Relaxed structures from a DFT study of the reaction C2H2(g) → C2H2* (addition to dangling bonds; one C atom bonds to each site) at two neighbouring atoms of a step's edge (bare Si and bare Si) on otherwise H-covered Si(001)-2×1 with unrebonded SB steps

They can include metastable forms and reference structures, such as a clean host or a free molecule. Learned potentials proposed many of the starting structures, and made any amorphous part.

A slab (C2H100Si204), relaxed in r2SCAN+rVV10 with the first 128 atoms held:
306
Lattice="15.3748 0 0 0 30.7495 0 0 0 25" pbc="T T F"
H 1.922 0.789 6
H 5.766 0.789 6
H 9.609 0.789 6
H 13.453 0.789 6
H 1.922 3.055 6
H 5.766 3.055 6
H 9.609 3.055 6
H 13.453 3.055 6
H 1.922 4.633 6
H 5.766 4.633 6
H 9.609 4.633 6
H 13.453 4.633 6
H 1.922 6.899 6
H 5.766 6.899 6
H 9.609 6.899 6
H 13.453 6.899 6
H 1.922 8.476 6
H 5.766 8.476 6
H 9.609 8.476 6
H 13.453 8.476 6
H 1.922 10.742 6
H 5.766 10.742 6
H 9.609 10.742 6
H 13.453 10.742 6
H 1.922 12.32 6
H 5.766 12.32 6
H 9.609 12.32 6
H 13.453 12.32 6
H 1.922 14.586 6
H 5.766 14.586 6
H 9.609 14.586 6
H 13.453 14.586 6
H 1.922 16.164 6
H 5.766 16.164 6
H 9.609 16.164 6
H 13.453 16.164 6
H 1.922 18.43 6
H 5.766 18.43 6
H 9.609 18.43 6
H 13.453 18.43 6
H 1.922 20.007 6
H 5.766 20.007 6
H 9.609 20.007 6
H 13.453 20.007 6
H 1.922 22.273 6
H 5.766 22.273 6
H 9.609 22.273 6
H 13.453 22.273 6
H 1.922 23.851 6
H 5.766 23.851 6
H 9.609 23.851 6
H 13.453 23.851 6
H 1.922 26.117 6
H 5.766 26.117 6
H 9.609 26.117 6
H 13.453 26.117 6
H 1.922 27.695 6
H 5.766 27.695 6
H 9.609 27.695 6
H 13.453 27.695 6
H 1.922 29.961 6
H 5.766 29.961 6
H 9.609 29.961 6
H 13.453 29.961 6
Si 1.922 1.922 6.968
Si 5.766 1.922 6.968
Si 9.609 1.922 6.968
Si 13.453 1.922 6.968
Si 1.922 5.766 6.968
Si 5.766 5.766 6.968
Si 9.609 5.766 6.968
Si 13.453 5.766 6.968
Si 1.922 9.609 6.968
Si 5.766 9.609 6.968
Si 9.609 9.609 6.968
Si 13.453 9.609 6.968
Si 1.922 13.453 6.968
Si 5.766 13.453 6.968
Si 9.609 13.453 6.968
Si 13.453 13.453 6.968
Si 1.922 17.297 6.968
Si 5.766 17.297 6.968
Si 9.609 17.297 6.968
Si 13.453 17.297 6.968
Si 1.922 21.14 6.968
Si 5.766 21.14 6.968
Si 9.609 21.14 6.968
Si 13.453 21.14 6.968
Si 1.922 24.984 6.968
Si 5.766 24.984 6.968
Si 9.609 24.984 6.968
Si 13.453 24.984 6.968
Si 1.922 28.828 6.968
Si 5.766 28.828 6.968
Si 9.609 28.828 6.968
Si 13.453 28.828 6.968
Si 0 1.922 8.327
Si 3.844 1.922 8.327
Si 7.687 1.922 8.327
Si 11.531 1.922 8.327
Si 0 5.766 8.327
Si 3.844 5.766 8.327
Si 7.687 5.766 8.327
Si 11.531 5.766 8.327
Si 0 9.609 8.327
Si 3.844 9.609 8.327
Si 7.687 9.609 8.327
Si 11.531 9.609 8.327
Si 0 13.453 8.327
Si 3.844 13.453 8.327
Si 7.687 13.453 8.327
Si 11.531 13.453 8.327
Si 0 17.297 8.327
Si 3.844 17.297 8.327
Si 7.687 17.297 8.327
Si 11.531 17.297 8.327
Si 0 21.14 8.327
Si 3.844 21.14 8.327
Si 7.687 21.14 8.327
Si 11.531 21.14 8.327
Si 0 24.984 8.327
Si 3.844 24.984 8.327
Si 7.687 24.984 8.327
Si 11.531 24.984 8.327
Si 0 28.828 8.327
Si 3.844 28.828 8.327
Si 7.687 28.828 8.327
Si 11.531 28.828 8.327
Si 0 0.002 9.624
Si 3.843 0.001 9.624
Si 7.687 0.001 9.624
Si 11.531 0.001 9.624
Si 0 7.685 9.624
Si 3.843 7.686 9.624
Si 7.689 7.685 9.625
Si 11.529 7.686 9.625
Si 0 3.843 9.745
Si 3.839 3.841 9.741
Si 7.688 3.842 9.743
Si 11.533 3.841 9.742
Si 3.864 11.512 9.719
Si 7.672 11.513 9.718
Si 11.542 11.512 9.72
Si 15.357 11.514 9.716
Si 3.866 15.371 9.689
Si 7.662 15.374 9.683
Si 11.553 15.371 9.688
Si 15.356 15.371 9.687
Si 3.877 19.22 9.681
Si 7.654 19.219 9.682
Si 11.567 19.219 9.681
Si 15.341 19.219 9.682
Si 3.864 23.066 9.686
Si 7.667 23.066 9.686
Si 11.552 23.066 9.685
Si 15.356 23.066 9.686
Si 3.861 26.924 9.714
Si 7.67 26.924 9.714
Si 11.549 26.924 9.714
Si 15.358 26.924 9.714
Si 1.922 0.02 10.932
Si 5.765 0.003 10.932
Si 9.609 0.019 10.932
Si 13.453 0.006 10.932
Si 1.921 7.665 10.932
Si 5.765 7.675 10.931
Si 9.61 7.665 10.936
Si 13.452 7.678 10.932
Si 1.923 15.327 10.995
Si 9.605 15.343 10.985
Si 1.922 19.219 10.953
Si 9.612 19.226 10.952
Si 1.922 23.11 10.994
Si 9.61 23.114 10.992
Si 9.61 26.996 11.05
Si 5.76 3.833 11.141
Si 9.614 3.835 11.146
Si 1.923 11.442 11.054
Si 9.604 11.436 11.066
Si 5.771 11.511 11.15
Si 13.451 11.514 11.142
Si 5.769 15.384 11.106
Si 13.453 15.383 11.106
Si 5.764 19.223 11.122
Si 13.454 19.218 11.126
Si 5.765 23.054 11.099
Si 13.454 23.053 11.099
Si 5.765 26.92 11.139
Si 13.454 26.92 11.139
Si 1.922 26.994 11.052
Si 1.921 3.842 11.152
Si 13.453 3.842 11.151
Si 1.925 13.382 12.336
Si 9.615 13.395 12.322
Si 1.922 17.287 12.268
Si 9.612 17.297 12.268
Si 1.922 21.151 12.268
Si 9.611 21.158 12.266
Si 1.922 25.055 12.334
Si 9.61 25.058 12.331
Si 1.922 1.83 12.416
Si 5.764 1.822 12.409
Si 9.61 1.828 12.415
Si 13.453 1.825 12.411
Si 5.756 5.845 12.396
Si 9.616 5.842 12.404
Si 1.92 5.854 12.415
Si 13.452 5.86 12.411
Si 1.922 9.485 12.401
Si 5.77 9.489 12.416
Si 9.598 9.476 12.418
Si 13.451 9.498 12.408
Si 1.922 28.949 12.399
Si 5.765 28.933 12.408
Si 9.609 28.949 12.4
Si 13.453 28.934 12.407
Si 5.778 13.477 12.508
Si 13.456 13.469 12.508
Si 5.765 17.302 12.519
Si 13.453 17.295 12.525
Si 5.766 21.147 12.521
Si 13.454 21.145 12.521
Si 5.766 24.958 12.495
Si 13.454 24.958 12.494
Si -0.001 1.21 13.629
Si 3.844 1.209 13.628
Si 7.686 1.21 13.627
Si 11.532 1.209 13.628
Si 7.683 6.429 13.605
Si 3.845 6.469 13.626
Si 11.53 6.472 13.629
Si 15.373 6.475 13.628
Si 7.682 8.827 13.631
Si -0.001 8.886 13.624
Si 3.843 8.88 13.624
Si 11.53 8.886 13.627
Si 0 29.548 13.624
Si 3.843 29.547 13.624
Si 7.688 29.548 13.624
Si 11.531 29.547 13.624
Si 11.446 13.537 13.738
Si 0.077 13.478 13.776
Si 3.777 13.482 13.772
Si 7.786 13.519 13.769
Si 0.112 17.299 13.762
Si 3.734 17.301 13.761
Si 7.797 17.342 13.753
Si 11.421 17.314 13.764
Si 0.112 21.141 13.761
Si 3.734 21.142 13.761
Si 7.799 21.162 13.759
Si 11.422 21.154 13.759
Si 0.072 24.958 13.768
Si 3.773 24.959 13.768
Si 7.759 24.972 13.766
Si 11.462 24.967 13.765
H 0.101 12.262 14.649
H 3.754 12.267 14.647
H 0.088 26.176 14.639
H 3.756 26.176 14.639
H 7.775 26.196 14.627
H 11.446 26.188 14.631
H 3.848 1.738 15.025
H 7.683 1.739 15.023
H 11.534 1.738 15.025
H 15.371 1.738 15.025
H 3.85 5.938 15.021
H 7.679 5.898 15.001
H 11.532 5.941 15.025
H 15.371 5.946 15.025
H 0.005 9.416 15.02
H 3.836 9.408 15.021
H 11.531 9.416 15.024
C 7.911 12.1 15.024
Si 0.719 15.39 14.998
Si 3.131 15.391 14.997
Si 8.395 15.441 14.979
Si 10.803 15.406 15
Si 0.719 19.22 14.98
Si 3.126 19.221 14.979
Si 8.408 19.25 14.979
Si 10.814 19.238 14.98
Si 0.717 23.051 14.996
Si 3.128 23.052 14.996
Si 8.405 23.069 14.996
Si 10.816 23.063 14.996
H 0.008 29.018 15.019
H 3.835 29.017 15.019
H 7.695 29.02 15.019
H 11.524 29.017 15.019
H 7.67 9.259 15.054
H 10.121 11.757 15.312
H 6.974 11.703 15.42
C 9.049 11.642 15.461
H 0.185 15.409 16.392
H 3.667 15.41 16.39
H 7.844 15.418 16.366
H 11.343 15.421 16.391
H 0.182 19.22 16.373
H 3.663 19.22 16.372
H 7.867 19.239 16.371
H 11.351 19.237 16.373
H 0.181 23.033 16.389
H 3.664 23.033 16.389
H 7.868 23.044 16.388
H 11.353 23.042 16.388

A slab (C2H100Si204), relaxed in r2SCAN+rVV10 with the first 128 atoms held:
306
Lattice="15.3748 0 0 0 30.7495 0 0 0 25" pbc="T T F"
H 1.922 0.789 6
H 5.766 0.789 6
H 9.609 0.789 6
H 13.453 0.789 6
H 1.922 3.055 6
H 5.766 3.055 6
H 9.609 3.055 6
H 13.453 3.055 6
H 1.922 4.633 6
H 5.766 4.633 6
H 9.609 4.633 6
H 13.453 4.633 6
H 1.922 6.899 6
H 5.766 6.899 6
H 9.609 6.899 6
H 13.453 6.899 6
H 1.922 8.476 6
H 5.766 8.476 6
H 9.609 8.476 6
H 13.453 8.476 6
H 1.922 10.742 6
H 5.766 10.742 6
H 9.609 10.742 6
H 13.453 10.742 6
H 1.922 12.32 6
H 5.766 12.32 6
H 9.609 12.32 6
H 13.453 12.32 6
H 1.922 14.586 6
H 5.766 14.586 6
H 9.609 14.586 6
H 13.453 14.586 6
H 1.922 16.164 6
H 5.766 16.164 6
H 9.609 16.164 6
H 13.453 16.164 6
H 1.922 18.43 6
H 5.766 18.43 6
H 9.609 18.43 6
H 13.453 18.43 6
H 1.922 20.007 6
H 5.766 20.007 6
H 9.609 20.007 6
H 13.453 20.007 6
H 1.922 22.273 6
H 5.766 22.273 6
H 9.609 22.273 6
H 13.453 22.273 6
H 1.922 23.851 6
H 5.766 23.851 6
H 9.609 23.851 6
H 13.453 23.851 6
H 1.922 26.117 6
H 5.766 26.117 6
H 9.609 26.117 6
H 13.453 26.117 6
H 1.922 27.695 6
H 5.766 27.695 6
H 9.609 27.695 6
H 13.453 27.695 6
H 1.922 29.961 6
H 5.766 29.961 6
H 9.609 29.961 6
H 13.453 29.961 6
Si 1.922 1.922 6.968
Si 5.766 1.922 6.968
Si 9.609 1.922 6.968
Si 13.453 1.922 6.968
Si 1.922 5.766 6.968
Si 5.766 5.766 6.968
Si 9.609 5.766 6.968
Si 13.453 5.766 6.968
Si 1.922 9.609 6.968
Si 5.766 9.609 6.968
Si 9.609 9.609 6.968
Si 13.453 9.609 6.968
Si 1.922 13.453 6.968
Si 5.766 13.453 6.968
Si 9.609 13.453 6.968
Si 13.453 13.453 6.968
Si 1.922 17.297 6.968
Si 5.766 17.297 6.968
Si 9.609 17.297 6.968
Si 13.453 17.297 6.968
Si 1.922 21.14 6.968
Si 5.766 21.14 6.968
Si 9.609 21.14 6.968
Si 13.453 21.14 6.968
Si 1.922 24.984 6.968
Si 5.766 24.984 6.968
Si 9.609 24.984 6.968
Si 13.453 24.984 6.968
Si 1.922 28.828 6.968
Si 5.766 28.828 6.968
Si 9.609 28.828 6.968
Si 13.453 28.828 6.968
Si 0 1.922 8.327
Si 3.844 1.922 8.327
Si 7.687 1.922 8.327
Si 11.531 1.922 8.327
Si 0 5.766 8.327
Si 3.844 5.766 8.327
Si 7.687 5.766 8.327
Si 11.531 5.766 8.327
Si 0 9.609 8.327
Si 3.844 9.609 8.327
Si 7.687 9.609 8.327
Si 11.531 9.609 8.327
Si 0 13.453 8.327
Si 3.844 13.453 8.327
Si 7.687 13.453 8.327
Si 11.531 13.453 8.327
Si 0 17.297 8.327
Si 3.844 17.297 8.327
Si 7.687 17.297 8.327
Si 11.531 17.297 8.327
Si 0 21.14 8.327
Si 3.844 21.14 8.327
Si 7.687 21.14 8.327
Si 11.531 21.14 8.327
Si 0 24.984 8.327
Si 3.844 24.984 8.327
Si 7.687 24.984 8.327
Si 11.531 24.984 8.327
Si 0 28.828 8.327
Si 3.844 28.828 8.327
Si 7.687 28.828 8.327
Si 11.531 28.828 8.327
Si 0 0.001 9.624
Si 3.843 0.002 9.624
Si 7.687 0.001 9.624
Si 11.531 0.001 9.624
Si -0.001 7.686 9.625
Si 3.843 7.686 9.625
Si 7.687 7.686 9.624
Si 11.531 7.685 9.625
Si 0.004 3.841 9.741
Si 3.843 3.843 9.745
Si 7.683 3.841 9.74
Si 11.53 3.842 9.743
Si 3.862 11.513 9.716
Si 7.677 11.512 9.72
Si 11.548 11.513 9.72
Si 15.352 11.512 9.722
Si 3.867 15.374 9.682
Si 7.67 15.37 9.69
Si 11.556 15.373 9.686
Si 15.354 15.372 9.687
Si 3.877 19.219 9.682
Si 7.652 19.219 9.681
Si 11.564 19.219 9.682
Si 15.341 19.219 9.681
Si 3.863 23.066 9.686
Si 7.666 23.066 9.685
Si 11.551 23.066 9.685
Si 15.355 23.066 9.686
Si 3.86 26.924 9.714
Si 7.67 26.924 9.714
Si 11.548 26.924 9.714
Si 15.358 26.924 9.714
Si 1.922 0.021 10.932
Si 5.765 0.006 10.932
Si 9.609 0.017 10.932
Si 13.453 0.003 10.932
Si 1.92 7.667 10.932
Si 5.765 7.679 10.932
Si 9.608 7.661 10.933
Si 13.453 7.676 10.935
Si 1.926 15.335 10.987
Si 9.616 15.329 10.995
Si 1.921 19.221 10.953
Si 9.606 19.222 10.952
Si 1.921 23.111 10.994
Si 9.609 23.112 10.991
Si 9.609 26.995 11.05
Si 9.602 3.831 11.142
Si 13.458 3.832 11.141
Si 1.922 11.443 11.053
Si 9.615 11.437 11.067
Si 5.769 11.514 11.142
Si 5.767 15.385 11.102
Si 13.454 15.384 11.106
Si 5.765 19.22 11.124
Si 13.454 19.222 11.124
Si 5.764 23.053 11.098
Si 13.453 23.054 11.099
Si 5.765 26.92 11.139
Si 13.453 26.919 11.139
Si 1.922 26.994 11.052
Si 1.922 3.842 11.152
Si 5.764 3.842 11.15
Si 13.445 11.509 11.158
Si 1.936 13.392 12.323
Si 9.619 13.383 12.343
Si 1.922 17.289 12.268
Si 9.605 17.291 12.267
Si 1.921 21.152 12.268
Si 9.608 21.156 12.266
Si 1.921 25.056 12.334
Si 9.608 25.057 12.331
Si 1.922 1.831 12.416
Si 5.765 1.825 12.411
Si 9.608 1.827 12.414
Si 13.454 1.821 12.409
Si 9.598 5.837 12.4
Si 13.46 5.843 12.396
Si 1.921 5.855 12.415
Si 5.764 5.86 12.411
Si 1.919 9.487 12.402
Si 5.766 9.498 12.409
Si 9.614 9.473 12.412
Si 13.439 9.486 12.427
Si 1.922 28.949 12.399
Si 5.765 28.935 12.407
Si 9.609 28.947 12.4
Si 13.453 28.933 12.408
Si 5.768 13.474 12.502
Si 13.455 13.48 12.512
Si 5.765 17.297 12.522
Si 13.453 17.3 12.521
Si 5.764 21.146 12.52
Si 13.453 21.147 12.521
Si 5.764 24.958 12.494
Si 13.453 24.958 12.495
Si -0.001 1.209 13.628
Si 3.844 1.21 13.629
Si 7.686 1.209 13.628
Si 11.532 1.21 13.626
Si 11.529 6.419 13.601
Si 3.843 6.475 13.628
Si 7.687 6.47 13.627
Si 15.371 6.467 13.627
Si 11.523 8.815 13.633
Si 3.842 8.886 13.624
Si 7.687 8.883 13.627
Si 15.373 8.88 13.626
Si 0.001 29.547 13.624
Si 3.843 29.548 13.624
Si 7.687 29.547 13.624
Si 11.53 29.548 13.623
Si 7.766 13.552 13.736
Si 0.092 13.493 13.758
Si 3.775 13.483 13.772
Si 11.462 13.525 13.789
Si 0.111 17.302 13.762
Si 3.733 17.302 13.76
Si 7.795 17.318 13.762
Si 11.418 17.337 13.754
Si 0.11 21.143 13.761
Si 3.733 21.143 13.761
Si 7.797 21.157 13.758
Si 11.419 21.161 13.759
Si 0.07 24.959 13.768
Si 3.772 24.959 13.768
Si 7.757 24.968 13.765
Si 11.459 24.97 13.765
H 0.159 12.271 14.623
H 3.745 12.265 14.641
H 0.087 26.177 14.639
H 3.756 26.177 14.639
H 7.774 26.191 14.629
H 11.443 26.194 14.627
H 3.847 1.738 15.025
H 7.685 1.737 15.025
H 11.534 1.739 15.023
H 15.37 1.738 15.025
H 3.845 5.946 15.024
H 7.687 5.936 15.022
H 11.531 5.886 14.996
H 15.368 5.936 15.022
H 0.01 9.408 15.024
H 3.835 9.415 15.02
H 7.694 9.414 15.023
C 11.417 12.12 15.048
Si 0.722 15.394 14.998
Si 3.133 15.393 14.998
Si 8.406 15.413 15.007
Si 10.812 15.442 14.989
Si 0.719 19.223 14.979
Si 3.126 19.222 14.979
Si 8.404 19.241 14.978
Si 10.81 19.248 14.978
Si 0.716 23.053 14.996
Si 3.127 23.053 14.996
Si 8.403 23.065 14.996
Si 10.813 23.068 14.996
H 0.008 29.017 15.019
H 3.836 29.018 15.019
H 7.694 29.017 15.019
H 11.523 29.019 15.019
H 11.5 9.232 15.06
H 13.565 11.581 15.353
H 10.428 11.827 15.413
C 12.496 11.549 15.506
H 0.18 15.403 16.389
H 3.669 15.412 16.39
H 7.862 15.431 16.396
H 11.365 15.434 16.375
H 0.182 19.221 16.372
H 3.663 19.221 16.372
H 7.867 19.239 16.371
H 11.351 19.237 16.37
H 0.18 23.033 16.389
H 3.664 23.033 16.389
H 7.865 23.041 16.388
H 11.351 23.043 16.388

A slab (C2H100Si204), relaxed in r2SCAN+rVV10 with the first 128 atoms held:
306
Lattice="15.3748 0 0 0 30.7495 0 0 0 25" pbc="T T F"
H 1.922 0.789 6
H 5.766 0.789 6
H 9.609 0.789 6
H 13.453 0.789 6
H 1.922 3.055 6
H 5.766 3.055 6
H 9.609 3.055 6
H 13.453 3.055 6
H 1.922 4.633 6
H 5.766 4.633 6
H 9.609 4.633 6
H 13.453 4.633 6
H 1.922 6.899 6
H 5.766 6.899 6
H 9.609 6.899 6
H 13.453 6.899 6
H 1.922 8.476 6
H 5.766 8.476 6
H 9.609 8.476 6
H 13.453 8.476 6
H 1.922 10.742 6
H 5.766 10.742 6
H 9.609 10.742 6
H 13.453 10.742 6
H 1.922 12.32 6
H 5.766 12.32 6
H 9.609 12.32 6
H 13.453 12.32 6
H 1.922 14.586 6
H 5.766 14.586 6
H 9.609 14.586 6
H 13.453 14.586 6
H 1.922 16.164 6
H 5.766 16.164 6
H 9.609 16.164 6
H 13.453 16.164 6
H 1.922 18.43 6
H 5.766 18.43 6
H 9.609 18.43 6
H 13.453 18.43 6
H 1.922 20.007 6
H 5.766 20.007 6
H 9.609 20.007 6
H 13.453 20.007 6
H 1.922 22.273 6
H 5.766 22.273 6
H 9.609 22.273 6
H 13.453 22.273 6
H 1.922 23.851 6
H 5.766 23.851 6
H 9.609 23.851 6
H 13.453 23.851 6
H 1.922 26.117 6
H 5.766 26.117 6
H 9.609 26.117 6
H 13.453 26.117 6
H 1.922 27.695 6
H 5.766 27.695 6
H 9.609 27.695 6
H 13.453 27.695 6
H 1.922 29.961 6
H 5.766 29.961 6
H 9.609 29.961 6
H 13.453 29.961 6
Si 1.922 1.922 6.968
Si 5.766 1.922 6.968
Si 9.609 1.922 6.968
Si 13.453 1.922 6.968
Si 1.922 5.766 6.968
Si 5.766 5.766 6.968
Si 9.609 5.766 6.968
Si 13.453 5.766 6.968
Si 1.922 9.609 6.968
Si 5.766 9.609 6.968
Si 9.609 9.609 6.968
Si 13.453 9.609 6.968
Si 1.922 13.453 6.968
Si 5.766 13.453 6.968
Si 9.609 13.453 6.968
Si 13.453 13.453 6.968
Si 1.922 17.297 6.968
Si 5.766 17.297 6.968
Si 9.609 17.297 6.968
Si 13.453 17.297 6.968
Si 1.922 21.14 6.968
Si 5.766 21.14 6.968
Si 9.609 21.14 6.968
Si 13.453 21.14 6.968
Si 1.922 24.984 6.968
Si 5.766 24.984 6.968
Si 9.609 24.984 6.968
Si 13.453 24.984 6.968
Si 1.922 28.828 6.968
Si 5.766 28.828 6.968
Si 9.609 28.828 6.968
Si 13.453 28.828 6.968
Si 0 1.922 8.327
Si 3.844 1.922 8.327
Si 7.687 1.922 8.327
Si 11.531 1.922 8.327
Si 0 5.766 8.327
Si 3.844 5.766 8.327
Si 7.687 5.766 8.327
Si 11.531 5.766 8.327
Si 0 9.609 8.327
Si 3.844 9.609 8.327
Si 7.687 9.609 8.327
Si 11.531 9.609 8.327
Si 0 13.453 8.327
Si 3.844 13.453 8.327
Si 7.687 13.453 8.327
Si 11.531 13.453 8.327
Si 0 17.297 8.327
Si 3.844 17.297 8.327
Si 7.687 17.297 8.327
Si 11.531 17.297 8.327
Si 0 21.14 8.327
Si 3.844 21.14 8.327
Si 7.687 21.14 8.327
Si 11.531 21.14 8.327
Si 0 24.984 8.327
Si 3.844 24.984 8.327
Si 7.687 24.984 8.327
Si 11.531 24.984 8.327
Si 0 28.828 8.327
Si 3.844 28.828 8.327
Si 7.687 28.828 8.327
Si 11.531 28.828 8.327
Si 0 0.001 9.624
Si 3.844 0.002 9.624
Si 7.687 0.001 9.624
Si 11.531 0.001 9.624
Si 0.004 7.685 9.622
Si 3.846 7.686 9.625
Si 7.69 7.686 9.624
Si 11.534 7.685 9.624
Si 0.006 3.841 9.741
Si 3.844 3.843 9.745
Si 7.685 3.841 9.741
Si 11.531 3.842 9.743
Si 3.864 11.513 9.715
Si 7.685 11.516 9.726
Si 11.546 11.513 9.718
Si 15.357 11.512 9.718
Si 3.861 15.372 9.685
Si 7.669 15.369 9.692
Si 11.553 15.374 9.684
Si 15.349 15.37 9.69
Si 3.874 19.219 9.681
Si 7.648 19.22 9.68
Si 11.563 19.219 9.681
Si 15.338 19.219 9.681
Si 3.862 23.066 9.686
Si 7.665 23.066 9.686
Si 11.55 23.066 9.686
Si 15.354 23.066 9.686
Si 3.86 26.924 9.714
Si 7.669 26.924 9.714
Si 11.548 26.924 9.714
Si 15.358 26.924 9.714
Si 1.922 0.02 10.932
Si 5.766 0.006 10.932
Si 9.609 0.019 10.932
Si 13.453 0.002 10.932
Si 1.925 7.665 10.933
Si 5.769 7.68 10.933
Si 9.612 7.664 10.932
Si 13.459 7.671 10.929
Si 9.603 19.229 10.947
Si 1.92 15.326 10.994
Si 9.619 15.34 11
Si 1.918 19.218 10.953
Si 1.92 23.109 10.994
Si 9.608 23.115 10.991
Si 9.609 26.996 11.05
Si 9.605 3.834 11.144
Si 13.46 3.831 11.141
Si 1.924 11.442 11.052
Si 5.772 11.514 11.14
Si 9.624 11.457 11.083
Si 13.448 11.507 11.143
Si 5.764 15.385 11.101
Si 13.444 15.377 11.107
Si 5.76 19.221 11.123
Si 13.45 19.218 11.124
Si 5.763 23.053 11.099
Si 13.452 23.052 11.099
Si 5.764 26.92 11.139
Si 13.453 26.918 11.139
Si 1.922 26.993 11.052
Si 1.924 3.841 11.152
Si 5.766 3.842 11.151
Si 1.921 13.381 12.334
Si 1.915 17.285 12.267
Si 9.599 17.303 12.263
Si 1.919 21.15 12.268
Si 9.605 21.159 12.265
Si 1.92 25.054 12.334
Si 9.608 25.059 12.331
Si 1.922 1.83 12.416
Si 5.766 1.825 12.411
Si 9.609 1.828 12.415
Si 13.454 1.82 12.409
Si 9.604 5.842 12.402
Si 13.467 5.842 12.395
Si 1.926 5.853 12.415
Si 5.769 5.861 12.412
Si 1.926 9.486 12.4
Si 5.771 9.501 12.409
Si 9.624 9.478 12.409
Si 13.457 9.487 12.409
Si 9.625 13.411 12.362
Si 1.922 28.948 12.399
Si 5.765 28.934 12.407
Si 9.609 28.949 12.399
Si 13.453 28.932 12.408
Si 5.765 13.471 12.5
Si 13.432 13.464 12.5
Si 5.756 17.297 12.519
Si 13.447 17.295 12.52
Si 5.761 21.146 12.52
Si 13.45 21.144 12.521
Si 5.763 24.958 12.495
Si 13.452 24.957 12.495
Si 0 1.208 13.628
Si 3.845 1.209 13.629
Si 7.687 1.209 13.628
Si 11.532 1.21 13.627
Si 11.538 6.423 13.602
Si 0.002 6.468 13.626
Si 3.848 6.475 13.629
Si 7.692 6.473 13.628
Si 11.547 8.819 13.615
Si 0.005 8.88 13.624
Si 3.848 8.887 13.624
Si 7.695 8.887 13.625
Si 0.001 29.546 13.624
Si 3.843 29.547 13.624
Si 7.688 29.547 13.624
Si 11.531 29.548 13.623
Si 7.763 13.558 13.733
Si 11.41 17.336 13.749
Si 0.062 13.473 13.757
Si 3.77 13.476 13.772
Si 0.104 17.296 13.761
Si 3.725 17.296 13.761
Si 7.786 17.324 13.753
Si 0.107 21.139 13.761
Si 3.729 21.139 13.761
Si 7.794 21.157 13.757
Si 11.416 21.159 13.759
Si 0.069 24.957 13.768
Si 3.771 24.957 13.769
Si 7.756 24.969 13.765
Si 11.459 24.97 13.766
Si 11.533 13.483 13.943
H 0.09 12.259 14.634
H 3.748 12.26 14.644
H 0.086 26.174 14.64
H 3.754 26.174 14.64
H 7.772 26.191 14.63
H 11.443 26.193 14.629
H 3.847 1.738 15.025
H 7.685 1.738 15.025
H 11.535 1.739 15.023
H 15.371 1.737 15.025
H 3.85 5.946 15.025
H 7.692 5.943 15.024
H 11.54 5.9 15.001
H 15.371 5.936 15.021
H 11.562 9.256 15.039
H 0.008 9.408 15.021
H 3.84 9.415 15.02
H 7.702 9.419 15.021
C 11.089 11.951 14.96
Si 0.706 15.38 14.989
Si 3.119 15.385 14.995
Si 8.382 15.423 15.005
Si 10.777 15.46 14.999
Si 0.713 19.217 14.978
Si 3.12 19.218 14.979
Si 8.398 19.241 14.977
Si 10.804 19.245 14.977
Si 0.714 23.049 14.996
Si 3.125 23.049 14.996
Si 8.401 23.065 14.995
Si 10.812 23.067 14.996
H 0.009 29.017 15.019
H 3.836 29.018 15.019
H 7.695 29.018 15.019
H 11.523 29.02 15.019
H 10.349 11.166 15.088
C 12.116 12.483 15.545
H 12.74 12.416 16.43
H 0.17 15.395 16.382
H 3.651 15.406 16.389
H 7.824 15.449 16.389
H 11.299 15.501 16.399
H 0.177 19.219 16.372
H 3.657 19.217 16.372
H 7.859 19.236 16.369
H 11.345 19.232 16.368
H 0.178 23.031 16.388
H 3.661 23.031 16.389
H 7.863 23.042 16.387
H 11.349 23.042 16.388
